Relaxed structures: RaSnF6

Films of RaSnF6 with (11-20) faces were cut to different thicknesses. Each has the bulk's composition, and bare surfaces. Indices refer to the conventional cell of the ordered crystal (R-3). The in-plane lattice was held at the bulk's, and all atoms relaxed.

The (11-20) surface of RaSnF6 (R-3), 3.8 Å film, relaxed in PBEsol:
8
Lattice="5.0293 -0.0002 0 -1.305 6.5054 0 0 0 15.9595" pbc="T T F"
F 3.646 0.925 6.648
F 0.077 5.581 6.648
Sn 2.515 0 7.98
F 1.484 1.732 7.98
Ra -0.653 3.253 7.98
F 2.24 4.773 7.979
F 3.647 0.924 9.311
F 0.078 5.581 9.312

The (11-20) surface of RaSnF6 (R-3), 7.6 Å film, relaxed in PBEsol:
16
Lattice="5.0293 -0.0002 0 -1.305 6.5054 0 0 0 19.7391" pbc="T T F"
F 3.746 0.913 6.581
F -0.038 5.6 6.59
F 2.115 4.727 7.84
Sn 1.21 6.504 7.797
F 1.607 1.775 7.863
Ra 4.375 3.252 8.14
F 3.721 0.692 9.249
F 0.021 5.802 9.259
F 0.656 2.56 10.491
F 3.051 3.956 10.48
Ra 0.001 0 11.599
F 2.769 1.478 11.876
Sn 1.862 3.254 11.942
F 0.957 5.031 11.899
F 3.11 4.158 13.149
F 0.631 2.34 13.158

The (11-20) surface of RaSnF6 (R-3), 11.3 Å film, relaxed in PBEsol:
24
Lattice="5.0293 -0.0002 0 -1.305 6.5054 0 0 0 23.5188" pbc="T T F"
F 3.59 0.981 6.559
F -0.167 5.72 6.736
F 2.084 4.69 7.639
Sn 1.232 6.483 7.881
Ra 4.371 3.248 8.064
F 1.659 1.759 8.163
F 3.93 0.572 9.184
F 0.195 5.673 9.394
F 2.917 4.034 10.276
F 0.362 2.685 10.591
F 2.574 1.429 11.493
Ra 0 0 11.759
Sn 1.862 3.253 11.759
F 1.15 5.076 12.026
F 3.362 3.82 12.927
F 0.807 2.471 13.243
F 3.529 0.832 14.125
F -0.205 5.934 14.334
F 2.065 4.746 15.355
Ra -0.647 3.257 15.455
Sn 2.492 0.022 15.638
F 1.64 1.816 15.88
F 3.891 0.785 16.783
F 0.134 5.524 16.96
